Relaxed surfaces of NiB4 (R-3m)

Miller indices refer to the conventional cell with roughly a = 2.9 Å, c = 15.2 Å. A slab's termination, or an adsorbate's site, needn't be the most stable one. Unless it was free, the lattice is the bulk crystal's, which may come from another functional.

A (10-11) slab with CO added as an adsorbate (48 B, 1 C, 12 Ni and 1 O atoms), relaxed in RPBE with the first 30 atoms held:
62
Lattice="-4.3845 5.1288 0 -4.3845 -5.1288 0 0 0 22.7177" pbc="T T F"
B -7.308 -1.416 5.752
B -4.385 -1.416 5.752
B -1.462 -1.416 5.752
B -4.385 -3.02 6.074
B -5.846 2.109 6.074
B -2.923 2.109 6.074
Ni -5.846 -0.048 6.359
Ni -2.923 -0.048 6.359
Ni -4.385 5.081 6.359
B -5.846 -2.084 6.693
B -2.923 -2.084 6.693
B -4.385 3.045 6.693
B -7.308 1.357 6.838
B -4.385 1.357 6.838
B -1.462 1.357 6.838
B -5.846 -1.02 8.209
B -2.923 -1.02 8.209
B -4.385 4.109 8.209
B -5.846 -2.664 8.569
B -2.923 -2.664 8.569
B -4.385 2.465 8.569
Ni -7.308 0.396 8.771
Ni -4.385 0.396 8.771
Ni -1.462 0.396 8.771
B -7.308 -1.664 9.212
B -4.385 -1.664 9.212
B -1.462 -1.664 9.212
B -4.385 -3.342 9.491
B -5.846 1.787 9.491
B -2.923 1.787 9.491
B -7.308 -0.526 10.717
B -4.384 -0.526 10.717
B -1.462 -0.529 10.694
B -4.388 -2.201 11.007
B -2.919 2.928 11.007
B -5.846 2.944 11.089
Ni -4.38 -4.263 11.433
Ni -5.846 0.89 11.384
Ni -2.928 0.866 11.433
B -5.846 -1.224 11.63
B -2.923 -1.188 11.633
B -4.384 3.941 11.633
B -2.941 -2.863 12.015
B -5.846 -2.828 12.009
B -4.366 2.266 12.015
B -2.893 -0.346 13.34
B -4.414 4.783 13.34
B -5.846 -1.518 13.394
Ni -1.462 1.092 13.661
Ni -7.608 1.304 13.829
Ni -4.084 1.304 13.829
B -2.995 -1.899 14.096
B -1.462 -1.087 14.136
B -5.846 0.367 14.145
B -4.313 3.23 14.096
B -7.253 -0.745 14.153
B -4.439 -0.745 14.153
B -5.846 2.264 14.292
B -4.709 -2.363 14.565
B -2.599 2.766 14.565
C -5.846 -2.611 15.753
O -5.846 -2.945 16.906

A (10-11) slab with CO added as an adsorbate (48 B, 1 C, 12 Ni and 1 O atoms), relaxed in RPBE with the first 30 atoms held:
62
Lattice="-4.3845 5.1288 0 -4.3845 -5.1288 0 0 0 22.7177" pbc="T T F"
B -7.308 -1.416 5.752
B -4.385 -1.416 5.752
B -1.462 -1.416 5.752
B -4.385 -3.02 6.074
B -5.846 2.109 6.074
B -2.923 2.109 6.074
Ni -5.846 -0.048 6.359
Ni -2.923 -0.048 6.359
Ni -4.385 5.081 6.359
B -5.846 -2.084 6.693
B -2.923 -2.084 6.693
B -4.385 3.045 6.693
B -7.308 1.357 6.838
B -4.385 1.357 6.838
B -1.462 1.357 6.838
B -5.846 -1.02 8.209
B -2.923 -1.02 8.209
B -4.385 4.109 8.209
B -5.846 -2.664 8.569
B -2.923 -2.664 8.569
B -4.385 2.465 8.569
Ni -7.308 0.396 8.771
Ni -4.385 0.396 8.771
Ni -1.462 0.396 8.771
B -7.308 -1.664 9.212
B -4.385 -1.664 9.212
B -1.462 -1.664 9.212
B -4.385 -3.342 9.491
B -5.846 1.787 9.491
B -2.923 1.787 9.491
B -7.304 -0.561 10.782
B -4.389 -0.511 10.763
B -1.444 -0.531 10.756
B -4.386 -2.192 11.007
B -5.845 2.912 10.986
B -2.919 2.884 10.966
Ni -5.911 0.872 11.325
Ni -4.336 -4.256 11.413
Ni -2.87 0.855 11.462
B -4.394 3.873 11.602
B -5.827 -1.231 11.675
B -2.937 -1.188 11.732
B -4.392 2.253 11.943
B -2.913 -2.856 12.011
B -5.818 -2.844 12.035
B -4.485 3.338 13.334
B -2.796 -0.105 13.412
B -5.879 -1.679 13.488
B -2.855 -1.789 13.567
Ni -1.308 1.27 13.799
Ni -4.007 1.425 13.831
Ni -7.53 1.404 13.855
B -1.408 -0.908 14.245
B -4.819 -0.406 14.232
B -3.048 3.331 14.225
B -4.109 4.751 14.227
B -4.414 -2.071 14.444
B -5.782 2.573 14.416
B -6.744 -0.363 14.52
B -5.734 0.936 14.711
C -4.495 -2.278 15.921
O -4.524 -2.4 17.073

A (10-11) slab with CO added as an adsorbate (48 B, 1 C, 12 Ni and 1 O atoms), relaxed in RPBE with the first 30 atoms held:
62
Lattice="-4.3845 5.1288 0 -4.3845 -5.1288 0 0 0 22.7177" pbc="T T F"
B -7.308 -1.416 5.752
B -4.385 -1.416 5.752
B -1.462 -1.416 5.752
B -4.385 -3.02 6.074
B -5.846 2.109 6.074
B -2.923 2.109 6.074
Ni -5.846 -0.048 6.359
Ni -2.923 -0.048 6.359
Ni -4.385 5.081 6.359
B -5.846 -2.084 6.693
B -2.923 -2.084 6.693
B -4.385 3.045 6.693
B -7.308 1.357 6.838
B -4.385 1.357 6.838
B -1.462 1.357 6.838
B -5.846 -1.02 8.209
B -2.923 -1.02 8.209
B -4.385 4.109 8.209
B -5.846 -2.664 8.569
B -2.923 -2.664 8.569
B -4.385 2.465 8.569
Ni -7.308 0.396 8.771
Ni -4.385 0.396 8.771
Ni -1.462 0.396 8.771
B -7.308 -1.664 9.212
B -4.385 -1.664 9.212
B -1.462 -1.664 9.212
B -4.385 -3.342 9.491
B -5.846 1.787 9.491
B -2.923 1.787 9.491
B -7.312 -0.535 10.722
B -4.381 -0.535 10.722
B -1.462 -0.54 10.734
B -4.396 -2.213 10.991
B -2.911 2.916 10.991
B -5.846 2.925 11.068
Ni -5.846 0.886 11.329
Ni -4.386 -4.278 11.439
Ni -2.922 0.85 11.439
B -5.846 -1.224 11.606
B -2.938 -1.216 11.67
B -4.37 3.912 11.67
B -2.946 -2.875 12.025
B -5.846 -2.832 11.983
B -4.362 2.253 12.025
B -5.846 -1.307 13.359
B -2.882 -0.203 13.418
B -4.426 4.926 13.418
B -2.969 -1.841 13.647
B -4.339 3.288 13.647
Ni -1.462 1.177 13.673
Ni -3.272 -3.742 13.893
Ni -4.036 1.387 13.893
B -1.462 -1.056 14.066
B -7.261 -0.634 14.143
B -4.432 -0.634 14.143
B -5.846 0.472 14.085
B -5.846 2.334 14.213
B -4.815 -2.259 14.492
B -2.493 2.87 14.492
C -5.846 -2.27 15.804
O -5.846 -2.439 16.979

A (10-11) slab (48 B and 12 Ni atoms), relaxed in RPBE with the first 30 atoms held:
60
Lattice="-4.3845 5.1288 0 -4.3845 -5.1288 0 0 0 22.7177" pbc="T T F"
B -7.308 -1.416 5.752
B -4.385 -1.416 5.752
B -1.462 -1.416 5.752
B -4.385 -3.02 6.074
B -5.846 2.109 6.074
B -2.923 2.109 6.074
Ni -5.846 -0.048 6.359
Ni -2.923 -0.048 6.359
Ni -4.385 5.081 6.359
B -5.846 -2.084 6.693
B -2.923 -2.084 6.693
B -4.385 3.045 6.693
B -7.308 1.357 6.838
B -4.385 1.357 6.838
B -1.462 1.357 6.838
B -5.846 -1.02 8.209
B -2.923 -1.02 8.209
B -4.385 4.109 8.209
B -5.846 -2.664 8.569
B -2.923 -2.664 8.569
B -4.385 2.465 8.569
Ni -7.308 0.396 8.771
Ni -4.385 0.396 8.771
Ni -1.462 0.396 8.771
B -7.308 -1.664 9.212
B -4.385 -1.664 9.212
B -1.462 -1.664 9.212
B -4.385 -3.342 9.491
B -5.846 1.787 9.491
B -2.923 1.787 9.491
B -7.307 -0.556 10.775
B -4.389 -0.52 10.782
B -1.456 -0.525 10.756
B -4.382 -2.202 11.008
B -5.84 2.915 10.977
B -2.92 2.89 10.966
Ni -5.891 0.87 11.334
Ni -4.334 -4.248 11.409
Ni -2.9 0.864 11.49
B -4.402 3.884 11.593
B -5.848 -1.234 11.657
B -2.913 -1.195 11.704
B -2.893 -2.86 12.034
B -4.398 2.263 11.959
B -5.818 -2.843 12.062
B -4.479 3.381 13.337
B -2.809 -1.769 13.516
B -5.873 -1.636 13.487
B -2.845 -0.103 13.505
Ni -1.318 1.357 13.866
Ni -3.996 1.471 13.866
Ni -3.175 -3.659 13.956
B -1.403 -0.869 14.229
B -3.041 3.358 14.226
B -4.392 -2.033 14.314
B -4.111 4.788 14.251
B -4.781 -0.441 14.422
B -5.775 2.587 14.408
B -6.749 -0.341 14.533
B -5.716 0.943 14.716

A (10-11) slab with H added as an adsorbate (48 B, 1 H and 12 Ni atoms), relaxed in RPBE with the first 30 atoms held:
61
Lattice="-4.3845 5.1288 0 -4.3845 -5.1288 0 0 0 22.7177" pbc="T T F"
B -7.308 -1.416 5.752
B -4.385 -1.416 5.752
B -1.462 -1.416 5.752
B -4.385 -3.02 6.074
B -5.846 2.109 6.074
B -2.923 2.109 6.074
Ni -5.846 -0.048 6.359
Ni -2.923 -0.048 6.359
Ni -4.385 5.081 6.359
B -5.846 -2.084 6.693
B -2.923 -2.084 6.693
B -4.385 3.045 6.693
B -7.308 1.357 6.838
B -4.385 1.357 6.838
B -1.462 1.357 6.838
B -5.846 -1.02 8.209
B -2.923 -1.02 8.209
B -4.385 4.109 8.209
B -5.846 -2.664 8.569
B -2.923 -2.664 8.569
B -4.385 2.465 8.569
Ni -7.308 0.396 8.771
Ni -4.385 0.396 8.771
Ni -1.462 0.396 8.771
B -7.308 -1.664 9.212
B -4.385 -1.664 9.212
B -1.462 -1.664 9.212
B -4.385 -3.342 9.491
B -5.846 1.787 9.491
B -2.923 1.787 9.491
B -4.386 -0.558 10.775
B -7.297 -0.517 10.772
B -1.474 -0.522 10.754
B -4.391 -2.24 10.972
B -5.849 2.917 10.979
B -2.92 2.93 11.003
Ni -5.797 0.871 11.344
Ni -2.977 0.876 11.405
Ni -4.404 -4.268 11.476
B -2.909 -1.244 11.601
B -5.844 -1.239 11.671
B -4.39 3.942 11.704
B -5.87 -2.856 12.041
B -2.909 -2.863 11.97
B -4.407 2.278 12.009
B -2.821 -1.759 13.35
B -5.817 -1.646 13.488
B -0.085 -0.095 13.465
B -4.467 3.364 13.485
Ni -3.311 -3.663 13.886
Ni -1.605 1.345 13.865
Ni -4.136 1.459 13.915
B -4.262 -1.755 14.243
B -1.502 -0.878 14.24
B -3.171 -0.322 14.214
B -2.909 3.079 14.295
B -6.974 -0.41 14.357
B -5.901 2.606 14.447
B -4.908 -0.319 14.557
B -5.948 0.957 14.707
H -7.311 -1.265 15.394

A (11-23) slab with H added as an adsorbate (56 B, 1 H and 14 Ni atoms), relaxed in RPBE with the first 35 atoms held:
71
Lattice="6.7475 0 0 0.4163 7.9021 0 0 0 23.8086" pbc="T T F"
Ni 0.434 7.79 6.003
B 2.314 7.505 6.225
B 1.672 1.314 6.366
B 2.981 2.332 6.392
B 5.103 4.945 6.402
B 3.9 3.686 6.495
B 6.272 6.06 6.466
B 3.196 0.518 6.633
B 6.717 4.5 6.873
Ni 4.859 1.714 7.233
Ni 1.588 5.795 7.193
B 0.147 1.282 7.332
B 3.635 5.1 7.489
B 6.429 3.001 7.746
B 3.258 6.915 7.655
B 4.949 6.115 7.91
B 1.372 2.217 8.031
B 4.128 0.011 8.101
B 1 3.977 8.134
Ni 3.008 3.421 8.502
Ni 6.53 7.432 8.506
B 4.987 2.893 8.896
B 1.799 6.886 8.91
B 0.962 0.778 9.146
B 4.514 4.724 9.162
B 6.22 3.919 9.393
B 3.069 7.877 9.401
B 2.231 1.8 9.595
B 5.775 5.756 9.573
Ni 4.256 1.188 9.888
Ni 1.034 5.193 9.929
B 6.243 0.639 10.284
B 3.045 4.598 10.297
B 5.781 2.471 10.544
B 2.624 6.42 10.538
B 0.751 1.679 10.773
B 4.322 5.635 10.764
B 0.28 3.511 11.025
B 3.9 7.451 11.009
Ni 2.27 2.967 11.406
Ni 5.906 6.859 11.409
B 4.292 2.328 11.723
B 1.164 6.32 11.72
B 0.311 0.249 11.935
B 3.865 4.164 11.909
B 2.433 7.345 12.134
B 5.561 3.372 12.166
B 1.569 1.26 12.432
B 5.125 5.164 12.397
Ni 3.581 0.665 12.824
Ni 0.405 4.678 12.787
B 5.627 0.142 13.22
B 2.381 4.13 13.186
B 5.153 1.935 13.29
B 1.981 5.939 13.383
B 0.114 1.168 13.572
B 3.662 5.139 13.634
B 3.274 6.945 13.83
B 6.374 2.897 13.941
Ni 1.653 2.445 14.104
Ni 5.316 6.271 14.087
B 3.306 3.645 14.672
B 0.594 6.017 14.655
B 2.589 0.487 14.786
B 1.812 7.13 14.818
B 6.865 7.721 14.803
B 3.545 1.829 14.87
B 4.843 2.865 14.916
B 4.599 4.567 15.079
Ni 6.491 4.307 15.278
H 6.066 0.309 15.828

A (11-23) slab with H added as an adsorbate (56 B, 1 H and 14 Ni atoms), relaxed in RPBE with the first 35 atoms held:
71
Lattice="6.7475 0 0 0.4163 7.9021 0 0 0 23.8086" pbc="T T F"
Ni 0.434 7.79 6.003
B 2.314 7.505 6.225
B 1.672 1.314 6.366
B 2.981 2.332 6.392
B 5.103 4.945 6.402
B 3.9 3.686 6.495
B 6.272 6.06 6.466
B 3.196 0.518 6.633
B 6.717 4.5 6.873
Ni 4.859 1.714 7.233
Ni 1.588 5.795 7.193
B 0.147 1.282 7.332
B 3.635 5.1 7.489
B 6.429 3.001 7.746
B 3.258 6.915 7.655
B 4.949 6.115 7.91
B 1.372 2.217 8.031
B 4.128 0.011 8.101
B 1 3.977 8.134
Ni 3.008 3.421 8.502
Ni 6.53 7.432 8.506
B 4.987 2.893 8.896
B 1.799 6.886 8.91
B 0.962 0.778 9.146
B 4.514 4.724 9.162
B 6.22 3.919 9.393
B 3.069 7.877 9.401
B 2.231 1.8 9.595
B 5.775 5.756 9.573
Ni 4.256 1.188 9.888
Ni 1.034 5.193 9.929
B 6.243 0.639 10.284
B 3.045 4.598 10.297
B 5.781 2.471 10.544
B 2.624 6.42 10.538
B 0.75 1.677 10.762
B 4.329 5.629 10.777
B 0.295 3.509 11.02
B 3.902 7.458 11.016
Ni 2.283 2.959 11.422
Ni 5.915 6.864 11.37
B 4.309 2.349 11.716
B 1.17 6.297 11.738
B 0.302 0.229 11.914
B 3.877 4.186 11.925
B 2.431 7.329 12.146
B 5.58 3.366 12.165
B 1.529 1.251 12.406
B 5.16 5.169 12.391
Ni 3.505 0.745 12.81
Ni 0.41 4.609 12.8
B 5.502 0.152 13.188
B 2.396 4.132 13.218
B 5.148 1.935 13.3
B 2 5.933 13.385
B 0.085 1.142 13.553
B 3.711 5.115 13.588
B 3.32 6.935 13.826
B 6.399 2.86 13.958
Ni 1.691 2.397 14.078
Ni 5.345 6.245 14.157
B 6.977 7.542 14.432
B 3.28 3.627 14.729
B 2.645 0.438 14.827
B 3.599 1.769 14.94
B 4.893 2.789 14.942
B 0.669 5.981 14.86
B 1.844 7.089 14.899
B 4.594 4.528 15.114
Ni 6.482 4.254 15.309
H 3.269 4.349 15.819

A (11-23) slab (56 B and 14 Ni atoms), relaxed in RPBE with the first 35 atoms held:
70
Lattice="6.7475 0 0 0.4163 7.9021 0 0 0 23.8086" pbc="T T F"
Ni 0.434 7.79 6.003
B 2.314 7.505 6.225
B 1.672 1.314 6.366
B 2.981 2.332 6.392
B 5.103 4.945 6.402
B 3.9 3.686 6.495
B 6.272 6.06 6.466
B 3.196 0.518 6.633
B 6.717 4.5 6.873
Ni 4.859 1.714 7.233
Ni 1.588 5.795 7.193
B 0.147 1.282 7.332
B 3.635 5.1 7.489
B 6.429 3.001 7.746
B 3.258 6.915 7.655
B 4.949 6.115 7.91
B 1.372 2.217 8.031
B 4.128 0.011 8.101
B 1 3.977 8.134
Ni 3.008 3.421 8.502
Ni 6.53 7.432 8.506
B 4.987 2.893 8.896
B 1.799 6.886 8.91
B 0.962 0.778 9.146
B 4.514 4.724 9.162
B 6.22 3.919 9.393
B 3.069 7.877 9.401
B 2.231 1.8 9.595
B 5.775 5.756 9.573
Ni 4.256 1.188 9.888
Ni 1.034 5.193 9.929
B 6.243 0.639 10.284
B 3.045 4.598 10.297
B 5.781 2.471 10.544
B 2.624 6.42 10.538
B 0.751 1.679 10.765
B 4.323 5.633 10.772
B 0.287 3.513 11.025
B 3.901 7.457 11.014
Ni 2.272 2.967 11.42
Ni 5.912 6.858 11.382
B 4.298 2.351 11.713
B 1.173 6.299 11.735
B 0.309 0.233 11.917
B 3.878 4.176 11.909
B 2.434 7.329 12.148
B 5.568 3.373 12.164
B 1.542 1.26 12.414
B 5.145 5.168 12.402
Ni 3.521 0.733 12.809
Ni 0.417 4.626 12.799
B 5.529 0.174 13.175
B 2.401 4.14 13.21
B 5.158 1.934 13.279
B 1.997 5.939 13.401
B 0.1 1.151 13.563
B 3.687 5.139 13.656
B 3.309 6.954 13.821
B 6.384 2.871 13.976
Ni 1.672 2.435 14.076
Ni 5.356 6.259 14.117
B 6.976 7.553 14.437
B 3.332 3.634 14.68
B 2.634 0.466 14.819
B 0.676 5.995 14.845
B 3.551 1.82 14.921
B 4.858 2.839 14.942
B 1.844 7.109 14.909
B 4.631 4.55 15.086
Ni 6.512 4.266 15.305
